Relaxed structures from a DFT study of C on N's site next to a vacancy of N in AlN (P63mc)

They can include metastable forms and reference structures, such as a clean host or a free molecule. Learned potentials proposed many of the starting structures, and made any amorphous part.

A periodic cell (Al150CN148, charge +2), relaxed in DD-r2SCAN (23.6% exact exchange):
299
Lattice="15.468 0 0 -7.734 13.3956 0 0 0 14.8518" pbc="T T T"
Al -1.552 9.826 0
N 4.66 4.419 1.84
N 6.237 7.149 1.84
N 0.004 1.772 1.884
N 3.094 1.788 1.887
N 6.19 1.763 1.878
N 9.281 1.781 1.889
N 12.378 1.783 1.891
N -1.536 4.468 1.897
N 1.554 4.458 1.887
N 7.734 4.465 1.887
N 10.831 4.466 1.889
N 0 7.148 1.889
N -3.1 7.153 1.884
N 9.302 7.153 1.878
N -4.639 9.827 1.887
N -1.54 9.819 1.894
N 1.543 9.82 1.889
N 4.65 9.82 1.887
N 7.732 9.821 1.887
N -6.184 12.5 1.886
N -3.096 12.498 1.887
N -0.012 12.502 1.884
N 3.095 12.491 1.897
N 6.201 12.505 1.884
Al 1.553 0.883 2.476
Al 4.638 0.883 2.474
Al 7.735 0.89 2.475
Al 10.829 0.898 2.477
Al 13.923 0.891 2.476
Al -0.024 3.521 2.479
Al 6.218 3.518 2.474
Al 3.111 3.557 2.494
Al 9.287 3.568 2.475
Al 12.37 3.567 2.477
Al -1.604 6.25 2.48
Al 7.796 6.251 2.474
Al 10.83 6.251 2.475
Al -3.101 8.938 2.477
Al -0.014 8.938 2.504
Al 6.208 8.922 2.494
Al 9.288 8.936 2.474
Al -4.641 11.609 2.475
Al -1.557 11.611 2.477
Al 7.746 11.608 2.476
Al 1.519 11.658 2.48
Al 4.672 11.654 2.479
Al 1.223 6.057 2.639
Al 4.969 6.061 2.557
Al 3.099 9.307 2.639
C 4.586 6.282 4.342
N 1.541 0.887 4.364
N 4.638 0.888 4.363
N 7.733 0.891 4.362
N 10.826 0.892 4.364
N 13.919 0.894 4.364
N 3.072 3.545 4.373
N 0.003 3.578 4.365
N 6.183 3.555 4.359
N 9.277 3.574 4.362
N 12.374 3.573 4.364
N -1.555 6.257 4.365
N 1.488 6.258 4.409
N 7.747 6.262 4.359
N 10.829 6.252 4.362
N -3.097 8.931 4.366
N -0.01 8.935 4.387
N 9.283 8.934 4.363
N 3.057 8.977 4.409
N 6.199 8.962 4.373
N -4.642 11.61 4.365
N -1.55 11.611 4.366
N 1.538 11.613 4.365
N 4.636 11.603 4.365
N 7.735 11.616 4.364
Al 7.725 4.47 4.946
Al -0.001 1.779 4.956
Al 3.089 1.766 4.957
Al 6.185 1.778 4.954
Al 9.277 1.789 4.951
Al 12.372 1.787 4.953
Al 1.552 4.438 5.001
Al 4.619 4.447 4.967
Al -1.555 4.464 4.958
Al 10.823 4.466 4.951
Al -3.108 7.149 4.959
Al 9.286 7.15 4.954
Al -0.051 7.167 5.012
Al 3.056 7.165 4.987
Al 6.192 7.171 4.967
Al -4.643 9.827 4.953
Al -1.567 9.834 4.962
Al 4.666 9.831 5.001
Al 7.748 9.837 4.957
Al 1.501 9.855 5.012
Al -6.187 12.502 4.954
Al -3.099 12.502 4.953
Al -0.012 12.512 4.959
Al 3.09 12.509 4.958
Al 6.192 12.505 4.956
N -0.002 1.788 6.842
N 3.089 1.782 6.845
N 6.185 1.783 6.842
N 9.279 1.786 6.839
N 12.372 1.786 6.841
N -1.55 4.467 6.843
N 7.73 4.467 6.836
N 10.826 4.466 6.839
N -3.097 7.146 6.845
N 9.281 7.147 6.842
N -4.642 9.825 6.842
N -1.553 9.826 6.849
N 7.734 9.828 6.845
N -6.19 12.503 6.842
N -3.096 12.502 6.842
N -0.004 12.504 6.845
N 3.09 12.503 6.843
N 6.184 12.503 6.842
N 1.542 4.472 6.874
N 4.634 4.458 6.867
N -0.013 7.148 6.882
N 3.059 7.164 6.884
N 6.19 7.153 6.867
N 1.536 9.832 6.882
N 4.632 9.823 6.874
Al 1.543 0.89 7.43
Al 4.638 0.891 7.427
Al 7.732 0.897 7.427
Al 10.825 0.898 7.428
Al 13.918 0.894 7.428
Al -0.012 3.567 7.437
Al 3.093 3.561 7.44
Al 6.19 3.569 7.425
Al 9.278 3.573 7.421
Al 12.368 3.571 7.428
Al -1.566 6.246 7.444
Al 7.738 6.25 7.425
Al 10.823 6.25 7.427
Al 4.629 6.257 7.416
Al -3.102 8.932 7.432
Al 6.196 8.935 7.44
Al 9.281 8.932 7.427
Al -4.643 11.61 7.427
Al -1.553 11.615 7.432
Al 1.541 11.628 7.444
Al 4.638 11.622 7.437
Al 7.734 11.613 7.429
Al 1.536 6.256 7.47
Al -0.018 8.94 7.454
Al 3.083 8.937 7.47
N 1.543 0.892 9.319
N 4.639 0.891 9.317
N 7.735 0.893 9.316
N 10.827 0.894 9.318
N 13.918 0.894 9.317
N -0.009 3.569 9.322
N 3.089 3.564 9.325
N 6.193 3.568 9.314
N 9.282 3.571 9.312
N 12.373 3.571 9.318
N -1.556 6.247 9.328
N 7.74 6.248 9.314
N 10.827 6.249 9.316
N 4.629 6.257 9.348
N -3.096 8.93 9.321
N -0.009 8.935 9.335
N 6.191 8.938 9.325
N 9.281 8.931 9.317
N -4.642 11.61 9.317
N -1.548 11.611 9.321
N 1.545 11.619 9.328
N 4.638 11.618 9.322
N 7.732 11.612 9.319
N 1.546 6.255 9.376
N 3.09 8.928 9.376
Al -0.003 1.78 9.902
Al 3.092 1.774 9.901
Al 6.188 1.781 9.896
Al 9.281 1.787 9.899
Al 12.372 1.787 9.901
Al 1.54 4.443 9.896
Al 4.644 4.448 9.88
Al -1.555 4.461 9.908
Al 7.739 4.461 9.893
Al 10.826 4.464 9.899
Al -3.103 7.146 9.905
Al 3.094 7.143 9.936
Al 6.203 7.149 9.88
Al 9.285 7.145 9.896
Al -0.025 7.151 9.903
Al -4.643 9.826 9.901
Al -1.56 9.83 9.909
Al 1.528 9.841 9.903
Al 4.656 9.84 9.896
Al 7.743 9.829 9.901
Al -6.187 12.502 9.901
Al -3.097 12.502 9.901
Al -0.006 12.509 9.905
Al 3.093 12.511 9.908
Al 6.19 12.508 9.902
N -0.001 1.779 11.794
N 3.094 1.777 11.791
N 6.189 1.775 11.786
N 9.282 1.784 11.791
N 12.375 1.785 11.794
N 1.539 4.438 11.786
N 4.648 4.437 11.775
N -1.547 4.464 11.801
N 7.739 4.462 11.785
N 10.829 4.464 11.791
N -3.098 7.147 11.796
N 9.29 7.147 11.786
N -0.027 7.152 11.792
N 6.214 7.151 11.775
N -4.64 9.825 11.791
N -1.553 9.826 11.799
N 1.526 9.842 11.792
N 4.66 9.843 11.786
N 7.741 9.827 11.791
N -6.186 12.501 11.791
N -3.095 12.5 11.791
N -0.005 12.505 11.796
N 3.094 12.503 11.801
N 6.192 12.506 11.794
N 3.095 7.143 11.957
Al 1.46 6.199 12.314
Al 4.733 6.197 12.306
Al 3.095 9.031 12.314
Al 1.547 0.886 12.374
Al 4.641 0.886 12.371
Al 7.736 0.893 12.372
Al 10.828 0.897 12.377
Al 13.92 0.893 12.375
Al -0.013 3.552 12.378
Al 3.095 3.553 12.363
Al 6.206 3.551 12.36
Al 9.286 3.569 12.372
Al 12.37 3.569 12.377
Al -1.57 6.248 12.379
Al 7.761 6.245 12.36
Al 10.828 6.248 12.372
Al -3.1 8.933 12.377
Al -0.016 8.939 12.376
Al 6.204 8.938 12.363
Al 9.287 8.932 12.371
Al -4.641 11.609 12.374
Al -1.553 11.613 12.377
Al 1.538 11.63 12.379
Al 4.651 11.63 12.378
Al 7.74 11.612 12.374
Al 3.102 7.139 14.126
N 6.199 3.563 14.25
N 1.528 6.237 14.241
N 4.673 6.232 14.232
N 7.747 6.245 14.25
N 3.096 8.953 14.241
N 1.549 0.891 14.265
N 4.641 0.891 14.263
N 7.739 0.889 14.262
N 10.83 0.89 14.271
N 13.921 0.892 14.266
N 0.004 3.571 14.274
N 3.093 3.571 14.256
N 9.286 3.568 14.265
N 12.378 3.571 14.271
N 10.833 6.248 14.262
N -1.544 6.251 14.274
N -3.092 8.931 14.269
N 0.005 8.927 14.274
N 6.187 8.93 14.256
N 9.282 8.93 14.263
N -4.64 11.608 14.264
N -1.547 11.607 14.269
N 1.548 11.606 14.275
N 4.643 11.606 14.274
N 7.736 11.608 14.265
Al 0.003 1.776 14.843
Al 3.096 1.777 14.847
Al 6.191 1.775 14.839
Al 9.282 1.784 14.848
Al 12.376 1.784 14.85
Al 4.651 4.438 14.815
Al -1.548 4.461 14.848
Al 1.553 4.452 14.834
Al 7.742 4.46 14.839
Al 10.83 4.464 14.848
Al -3.099 7.148 14.843
Al -0.005 7.147 14.837
Al 6.216 7.148 14.815
Al 9.292 7.145 14.839
Al -4.64 9.826 14.848
Al 1.541 9.825 14.837
Al 4.654 9.823 14.834
Al 7.742 9.825 14.847
Al -6.183 12.5 14.848
Al -3.096 12.5 14.848
Al -0.006 12.505 14.843
Al 3.096 12.505 14.848
Al 6.197 12.504 14.843

A periodic cell (Al150CN148, charge +1, net moment 1 μB), relaxed in DD-r2SCAN (23.6% exact exchange):
299
Lattice="15.468 0 0 -7.734 13.3956 0 0 0 14.8518" pbc="T T T"
Al 0.003 1.784 0.006
Al 3.094 1.786 0.002
Al 6.184 1.786 0.003
Al 9.277 1.79 -0.001
Al 12.372 1.79 0.01
Al -1.552 4.465 0.01
Al 1.549 4.469 0.004
Al 4.64 4.467 0.002
Al 10.825 4.466 0.006
Al -3.1 7.145 -0.001
Al 0.002 7.147 0.005
Al 3.093 7.146 0.002
Al 6.184 7.145 0.004
Al -4.643 9.825 0.003
Al -1.548 9.824 0.003
Al 1.546 9.824 0.001
Al 4.638 9.822 0.002
Al 7.731 9.822 0.002
Al -6.187 12.501 0.002
Al -3.095 12.503 0.001
Al -0.002 12.503 0.003
Al 3.092 12.499 0.005
Al 6.185 12.498 0.004
N 0.003 1.784 1.891
N 3.094 1.786 1.89
N 6.186 1.786 1.89
N 9.28 1.788 1.887
N 12.375 1.788 1.901
N -1.549 4.463 1.901
N 1.549 4.467 1.89
N 4.641 4.466 1.891
N 7.737 4.464 1.886
N 10.832 4.462 1.895
N -3.096 7.143 1.887
N 0 7.144 1.892
N 3.093 7.145 1.891
N 6.187 7.144 1.893
N 9.282 7.141 1.886
N -4.641 9.823 1.89
N -1.547 9.823 1.891
N 1.546 9.823 1.891
N 4.639 9.823 1.891
N 7.733 9.822 1.891
N -6.188 12.501 1.89
N -3.095 12.503 1.89
N 0 12.503 1.891
N 3.093 12.502 1.892
N 6.186 12.499 1.89
Al 1.552 0.889 2.475
Al 4.641 0.892 2.475
Al 7.732 0.893 2.475
Al 10.82 0.891 2.473
Al 13.927 0.887 2.469
Al 0.008 3.569 2.469
Al 3.098 3.571 2.474
Al 6.189 3.572 2.474
Al 9.279 3.573 2.481
Al 12.373 3.573 2.493
Al 7.735 6.25 2.477
Al -1.549 6.258 2.473
Al 1.548 6.253 2.477
Al 4.641 6.252 2.477
Al 10.825 6.252 2.481
Al -3.096 8.931 2.475
Al -0.001 8.932 2.476
Al 3.093 8.93 2.476
Al 6.187 8.929 2.477
Al 9.281 8.928 2.474
Al -4.64 11.608 2.475
Al -1.548 11.61 2.474
Al 1.544 11.608 2.476
Al 4.639 11.607 2.477
Al 7.736 11.606 2.474
N 1.552 0.889 4.365
N 4.641 0.892 4.365
N 7.732 0.892 4.364
N 10.822 0.888 4.366
N 13.935 0.88 4.359
N 0.017 3.566 4.359
N 3.098 3.57 4.364
N 6.187 3.571 4.364
N 9.277 3.57 4.366
N 12.391 3.562 4.401
N 7.736 6.25 4.369
N -1.545 6.258 4.366
N 1.547 6.252 4.368
N 4.64 6.252 4.367
N 10.828 6.255 4.366
N -3.094 8.932 4.364
N 0 8.932 4.367
N 3.093 8.93 4.367
N 6.187 8.929 4.367
N 9.281 8.931 4.364
N -4.639 11.609 4.365
N -1.548 11.61 4.364
N 1.545 11.608 4.367
N 4.64 11.608 4.368
N 7.738 11.606 4.364
Al 12.381 1.748 4.912
Al 0.011 1.779 4.941
Al 3.098 1.784 4.947
Al 6.186 1.786 4.949
Al -1.511 4.477 4.912
Al 1.56 4.466 4.946
Al 4.644 4.465 4.948
Al 3.096 7.145 4.95
Al 0.004 7.15 4.95
Al -4.641 9.824 4.949
Al -1.549 9.826 4.948
Al 1.546 9.823 4.949
Al 4.64 9.82 4.95
Al 7.735 9.82 4.948
Al -6.184 12.499 4.947
Al -3.094 12.502 4.948
Al -0.004 12.502 4.948
Al 3.09 12.496 4.95
Al 6.193 12.49 4.946
Al 9.272 1.787 4.955
Al 7.731 4.463 4.958
Al 10.813 4.473 4.987
Al 6.189 7.143 4.952
Al 9.28 7.147 4.958
Al -3.099 7.15 4.955
N 12.404 1.737 6.827
N 0.009 1.781 6.839
N 3.093 1.785 6.84
N 6.179 1.782 6.842
N 9.257 1.757 6.846
N -1.49 4.464 6.827
N 1.558 4.465 6.84
N 4.632 4.467 6.839
N 7.699 4.46 6.847
N -0.001 7.144 6.844
N 3.092 7.146 6.842
N 6.185 7.145 6.844
N -3.081 7.179 6.846
N 9.267 7.176 6.847
N -4.642 9.831 6.842
N -1.544 9.832 6.839
N 1.546 9.823 6.841
N 4.638 9.823 6.842
N 7.728 9.83 6.839
N -6.187 12.502 6.84
N -3.095 12.503 6.84
N -0.006 12.495 6.839
N 3.093 12.503 6.844
N 6.192 12.492 6.84
C 10.824 4.467 6.97
Al 12.413 3.549 7.091
Al 1.557 0.887 7.421
Al 4.638 0.89 7.424
Al 7.717 0.878 7.425
Al 10.816 0.897 7.405
Al 13.946 0.871 7.408
Al 9.234 3.545 7.441
Al 0.031 3.561 7.408
Al 3.099 3.57 7.42
Al 6.168 3.569 7.424
Al 7.737 6.249 7.423
Al -1.557 6.259 7.405
Al 1.548 6.253 7.419
Al 4.64 6.251 7.422
Al 10.827 6.304 7.441
Al -0.003 8.935 7.418
Al 3.092 8.931 7.422
Al 6.186 8.93 7.422
Al 9.274 8.947 7.424
Al -3.09 8.952 7.425
Al -4.639 11.613 7.424
Al -1.55 11.611 7.424
Al 1.541 11.609 7.418
Al 4.639 11.606 7.419
Al 7.739 11.605 7.42
N 1.543 0.894 9.316
N 4.634 0.891 9.316
N 7.722 0.885 9.32
N 10.82 0.903 9.309
N 13.928 0.894 9.309
N 9.212 3.547 9.35
N 0.002 3.565 9.309
N 3.089 3.568 9.314
N 6.163 3.567 9.318
N 1.539 6.249 9.316
N -1.56 6.252 9.309
N 4.633 6.251 9.316
N 7.729 6.253 9.322
N 10.815 6.322 9.35
N -3.093 8.944 9.32
N -0.006 8.936 9.313
N 3.089 8.933 9.315
N 6.183 8.936 9.316
N 9.272 8.953 9.318
N -4.642 11.615 9.316
N -1.552 11.612 9.316
N 1.539 11.611 9.313
N 4.638 11.617 9.316
N 7.735 11.615 9.314
Al 10.662 4.56 9.829
Al 0.012 1.779 9.91
Al 3.095 1.783 9.902
Al 6.177 1.783 9.903
Al 9.252 1.775 9.916
Al 1.572 4.47 9.903
Al 4.63 4.467 9.903
Al 7.683 4.471 9.914
Al 3.092 7.148 9.899
Al 6.178 7.149 9.899
Al -3.098 7.174 9.916
Al 0.01 7.166 9.898
Al 9.249 7.185 9.914
Al -4.644 9.833 9.903
Al -1.549 9.833 9.904
Al 1.544 9.825 9.899
Al 4.636 9.822 9.899
Al 7.727 9.83 9.903
Al -6.184 12.502 9.902
Al -3.096 12.504 9.902
Al -0.011 12.499 9.904
Al 3.079 12.482 9.898
Al 6.195 12.478 9.903
Al 12.374 1.609 9.956
Al -1.394 4.553 9.956
N 10.835 4.46 11.714
N -0.003 1.787 11.794
N 3.09 1.788 11.792
N 6.184 1.787 11.793
N 9.278 1.778 11.798
N 12.374 1.788 11.786
N -1.549 4.464 11.786
N 1.539 4.464 11.79
N 4.633 4.467 11.793
N 7.723 4.471 11.799
N -3.089 7.15 11.799
N -0.006 7.142 11.786
N 3.088 7.145 11.789
N 6.18 7.148 11.79
N 9.27 7.15 11.799
N -4.644 9.825 11.794
N -1.548 9.825 11.794
N 1.544 9.824 11.789
N 4.636 9.827 11.789
N 7.728 9.828 11.793
N -6.191 12.504 11.792
N -3.096 12.503 11.793
N -0.003 12.502 11.794
N 3.092 12.508 11.786
N 6.184 12.509 11.79
Al 1.552 0.89 12.38
Al 4.638 0.893 12.379
Al 7.723 0.889 12.382
Al 10.808 0.885 12.395
Al 13.935 0.887 12.396
Al 0.012 3.563 12.396
Al 3.094 3.571 12.381
Al 6.178 3.572 12.383
Al 9.271 3.57 12.36
Al 12.362 3.579 12.366
Al -1.55 6.271 12.395
Al 1.546 6.255 12.379
Al 4.636 6.254 12.378
Al 7.723 6.257 12.383
Al 10.825 6.26 12.36
Al -3.096 8.94 12.382
Al -0.002 8.935 12.379
Al 3.091 8.931 12.377
Al 6.182 8.932 12.378
Al 9.276 8.938 12.383
Al -4.642 11.611 12.379
Al -1.55 11.611 12.38
Al 1.541 11.608 12.378
Al 4.637 11.608 12.379
Al 7.734 11.609 12.381
N 1.545 0.894 14.267
N 4.638 0.893 14.267
N 7.733 0.894 14.269
N 10.83 0.895 14.272
N 13.917 0.896 14.273
N -0.005 3.573 14.273
N 3.09 3.573 14.268
N 6.185 3.572 14.269
N 9.287 3.576 14.251
N 12.371 3.574 14.25
N -1.548 6.247 14.272
N 10.827 6.243 14.251
N 1.544 6.252 14.266
N 4.638 6.252 14.267
N 7.73 6.253 14.269
N -3.096 8.93 14.269
N -0.002 8.929 14.267
N 3.091 8.931 14.266
N 6.184 8.931 14.267
N 9.279 8.931 14.269
N -4.642 11.61 14.267
N -1.548 11.61 14.269
N 1.547 11.611 14.267
N 4.638 11.611 14.266
N 7.731 11.611 14.268
Al 7.733 4.467 14.849
Al 9.279 7.143 14.849

A periodic cell (Al150CN148), relaxed in DD-r2SCAN (23.6% exact exchange):
299
Lattice="15.468 0 0 -7.734 13.3956 0 0 0 14.8518" pbc="T T T"
Al 0 1.786 0.001
Al 3.094 1.786 0.001
Al 6.186 1.786 0.001
Al 12.373 1.789 -0.001
Al -1.55 4.465 -0.001
Al 1.546 4.466 0.001
Al 4.64 4.466 0.001
Al -0.001 7.144 0.002
Al 3.093 7.145 0.001
Al 6.186 7.144 0.002
Al -4.641 9.824 0.001
Al -1.547 9.823 0.001
Al 1.546 9.824 0.001
Al 4.64 9.823 0.001
Al 7.733 9.823 0.001
Al -6.187 12.502 0.001
Al -3.094 12.503 0.001
Al 0 12.503 0.001
Al 3.093 12.503 0.002
Al 6.186 12.502 0.001
N 0.001 1.786 1.89
N 3.094 1.786 1.891
N 6.187 1.786 1.89
N 9.282 1.786 1.882
N 12.375 1.786 1.888
N -1.546 4.465 1.888
N 1.547 4.465 1.89
N 4.64 4.466 1.891
N 7.735 4.465 1.882
N 10.829 4.464 1.881
N -3.093 7.143 1.882
N -0.001 7.144 1.892
N 3.093 7.144 1.892
N 6.187 7.144 1.892
N 9.281 7.143 1.882
N -4.641 9.823 1.89
N -1.547 9.823 1.891
N 1.546 9.823 1.891
N 4.64 9.824 1.892
N 7.733 9.823 1.891
N -6.187 12.502 1.891
N -3.094 12.502 1.891
N 0 12.502 1.891
N 3.093 12.503 1.892
N 6.187 12.502 1.89
Al 1.548 0.892 2.475
Al 4.642 0.893 2.475
Al 7.735 0.895 2.474
Al 10.825 0.895 2.475
Al 13.922 0.892 2.473
Al 0.001 3.572 2.473
Al 3.095 3.572 2.475
Al 6.19 3.573 2.474
Al 9.281 3.573 2.474
Al 12.373 3.573 2.476
Al 7.737 6.249 2.476
Al 10.827 6.25 2.474
Al -1.55 6.252 2.475
Al 1.546 6.252 2.477
Al 4.641 6.251 2.477
Al -3.095 8.928 2.474
Al -0.001 8.93 2.477
Al 3.093 8.93 2.477
Al 6.188 8.929 2.477
Al 9.281 8.927 2.474
Al -4.64 11.608 2.475
Al -1.547 11.609 2.475
Al 1.546 11.61 2.477
Al 4.64 11.61 2.477
Al 7.735 11.608 2.475
N 1.55 0.891 4.365
N 4.641 0.892 4.366
N 7.733 0.892 4.363
N 10.827 0.894 4.369
N 13.926 0.888 4.364
N 0.007 3.57 4.364
N 3.095 3.571 4.365
N 6.186 3.571 4.364
N 9.275 3.568 4.352
N 12.388 3.564 4.36
N 7.736 6.25 4.367
N -1.548 6.251 4.369
N 1.546 6.251 4.368
N 4.641 6.251 4.368
N 10.828 6.258 4.352
N -3.093 8.932 4.363
N 0 8.93 4.368
N 3.093 8.93 4.367
N 6.187 8.93 4.368
N 9.281 8.931 4.364
N -4.64 11.609 4.365
N -1.547 11.609 4.365
N 1.547 11.609 4.368
N 4.64 11.61 4.368
N 7.735 11.608 4.365
Al 0.005 1.783 4.946
Al 3.096 1.785 4.949
Al 6.188 1.787 4.95
Al 12.378 1.78 4.938
Al -1.54 4.464 4.938
Al 1.552 4.465 4.949
Al 4.643 4.464 4.95
Al -4.641 9.822 4.95
Al -1.549 9.824 4.95
Al 7.736 9.821 4.95
Al -6.186 12.5 4.949
Al -3.093 12.502 4.949
Al -0.001 12.504 4.95
Al 6.19 12.498 4.949
Al 9.276 1.793 4.956
Al 7.738 4.461 4.957
Al 10.825 4.466 4.988
Al -3.102 7.144 4.956
Al -0.002 7.144 4.953
Al 3.095 7.144 4.951
Al 6.191 7.142 4.953
Al 9.286 7.142 4.957
Al 1.546 9.824 4.951
Al 4.641 9.822 4.951
Al 3.092 12.504 4.953
N 0.01 1.78 6.84
N 3.094 1.785 6.841
N 6.18 1.782 6.843
N 9.257 1.758 6.844
N 12.403 1.754 6.847
N -1.505 4.456 6.847
N 1.555 4.464 6.842
N 4.632 4.465 6.841
N 7.7 4.459 6.846
N -0.002 7.142 6.845
N 3.092 7.145 6.843
N 6.186 7.145 6.844
N -3.081 7.178 6.844
N 9.269 7.176 6.846
N -4.641 9.832 6.843
N -1.543 9.831 6.841
N 1.546 9.823 6.843
N 4.639 9.824 6.843
N 7.729 9.831 6.841
N -6.186 12.502 6.841
N -3.094 12.503 6.842
N -0.005 12.495 6.841
N 3.094 12.505 6.845
N 6.192 12.496 6.842
C 10.828 4.464 6.927
Al 12.399 3.558 7.296
Al 1.554 0.888 7.424
Al 4.639 0.891 7.426
Al 7.722 0.882 7.426
Al 10.82 0.904 7.416
Al 13.941 0.878 7.421
Al 0.023 3.562 7.421
Al 3.096 3.571 7.425
Al 6.174 3.57 7.426
Al 9.255 3.557 7.437
Al 7.742 6.246 7.422
Al -1.56 6.252 7.416
Al 1.546 6.251 7.423
Al 4.641 6.251 7.424
Al 10.828 6.281 7.437
Al -3.09 8.945 7.426
Al -0.003 8.931 7.423
Al 3.093 8.931 7.425
Al 6.188 8.93 7.424
Al 9.276 8.943 7.426
Al -4.64 11.612 7.426
Al -1.548 11.61 7.425
Al 1.545 11.611 7.423
Al 4.64 11.61 7.423
Al 7.736 11.608 7.425
N 1.548 0.892 9.317
N 4.637 0.892 9.318
N 7.727 0.886 9.321
N 10.833 0.914 9.314
N 13.926 0.899 9.316
N -0.003 3.565 9.316
N 3.088 3.57 9.318
N 6.174 3.569 9.321
N 9.243 3.55 9.349
N -1.562 6.236 9.314
N 1.542 6.249 9.316
N 4.636 6.251 9.317
N 7.732 6.252 9.32
N 10.828 6.294 9.349
N -3.091 8.94 9.321
N -0.004 8.928 9.317
N 3.091 8.931 9.317
N 6.185 8.934 9.317
N 9.276 8.943 9.321
N -4.641 11.613 9.318
N -1.548 11.61 9.318
N 1.547 11.614 9.317
N 4.64 11.614 9.316
N 7.733 11.615 9.318
Al 10.779 4.493 9.815
Al 0.008 1.781 9.906
Al 3.095 1.785 9.903
Al 6.183 1.785 9.903
Al 9.266 1.779 9.91
Al 12.383 1.766 9.907
Al -1.526 4.467 9.907
Al 1.55 4.467 9.904
Al 4.634 4.466 9.903
Al 7.713 4.468 9.909
Al -0.002 7.143 9.898
Al 3.091 7.145 9.9
Al 6.184 7.146 9.898
Al -3.095 7.16 9.91
Al 9.268 7.161 9.909
Al -4.641 9.828 9.903
Al -1.547 9.828 9.903
Al 1.545 9.824 9.9
Al 4.638 9.824 9.9
Al 7.73 9.828 9.903
Al -6.186 12.502 9.903
Al -3.094 12.503 9.902
Al -0.004 12.5 9.903
Al 3.094 12.505 9.898
Al 6.187 12.498 9.904
N 10.835 4.461 11.734
N 0 1.786 11.793
N 3.092 1.786 11.793
N 6.185 1.786 11.794
N 9.279 1.778 11.796
N 12.376 1.791 11.782
N -1.55 4.461 11.782
N 1.543 4.465 11.792
N 4.635 4.466 11.794
N 7.726 4.469 11.797
N -3.088 7.15 11.796
N -0.002 7.142 11.788
N 3.09 7.145 11.791
N 6.182 7.147 11.79
N 9.273 7.149 11.797
N -4.641 9.825 11.794
N -1.546 9.825 11.794
N 1.546 9.824 11.791
N 4.638 9.826 11.791
N 7.73 9.827 11.794
N -6.188 12.503 11.793
N -3.094 12.503 11.794
N -0.001 12.501 11.794
N 3.094 12.505 11.788
N 6.185 12.506 11.792
Al 1.549 0.891 12.379
Al 4.64 0.893 12.378
Al 7.73 0.891 12.379
Al 10.823 0.891 12.377
Al 13.925 0.892 12.38
Al 0.003 3.569 12.38
Al 3.092 3.572 12.379
Al 6.183 3.572 12.379
Al 9.281 3.573 12.353
Al 12.365 3.577 12.363
Al -1.548 6.256 12.377
Al 1.546 6.252 12.377
Al 4.638 6.253 12.377
Al 7.728 6.255 12.378
Al 10.827 6.251 12.353
Al -3.094 8.935 12.379
Al -0.001 8.931 12.376
Al 3.092 8.931 12.376
Al 6.184 8.931 12.377
Al 9.278 8.934 12.379
Al -4.641 11.61 12.378
Al -1.548 11.61 12.379
Al 1.546 11.61 12.376
Al 4.639 11.61 12.377
Al 7.733 11.61 12.379
N 9.284 3.575 14.248
N 10.827 6.247 14.248
N 1.546 0.893 14.268
N 4.639 0.893 14.268
N 7.733 0.893 14.268
N 10.83 0.893 14.263
N 13.92 0.895 14.266
N -0.002 3.572 14.266
N 3.092 3.572 14.268
N 6.185 3.572 14.267
N 12.372 3.573 14.252
N -1.546 6.248 14.263
N 1.545 6.252 14.267
N 4.639 6.252 14.267
N 7.731 6.253 14.266
N -3.094 8.931 14.268
N 0 8.929 14.267
N 3.093 8.931 14.267
N 6.185 8.931 14.267
N 9.28 8.932 14.267
N -4.641 11.61 14.268
N -1.547 11.609 14.269
N 1.548 11.61 14.267
N 4.639 11.61 14.267
N 7.732 11.611 14.268
Al 9.281 1.79 14.845
Al 7.735 4.466 14.844
Al 10.826 4.466 14.847
Al -3.097 7.142 14.845
Al 9.281 7.143 14.844
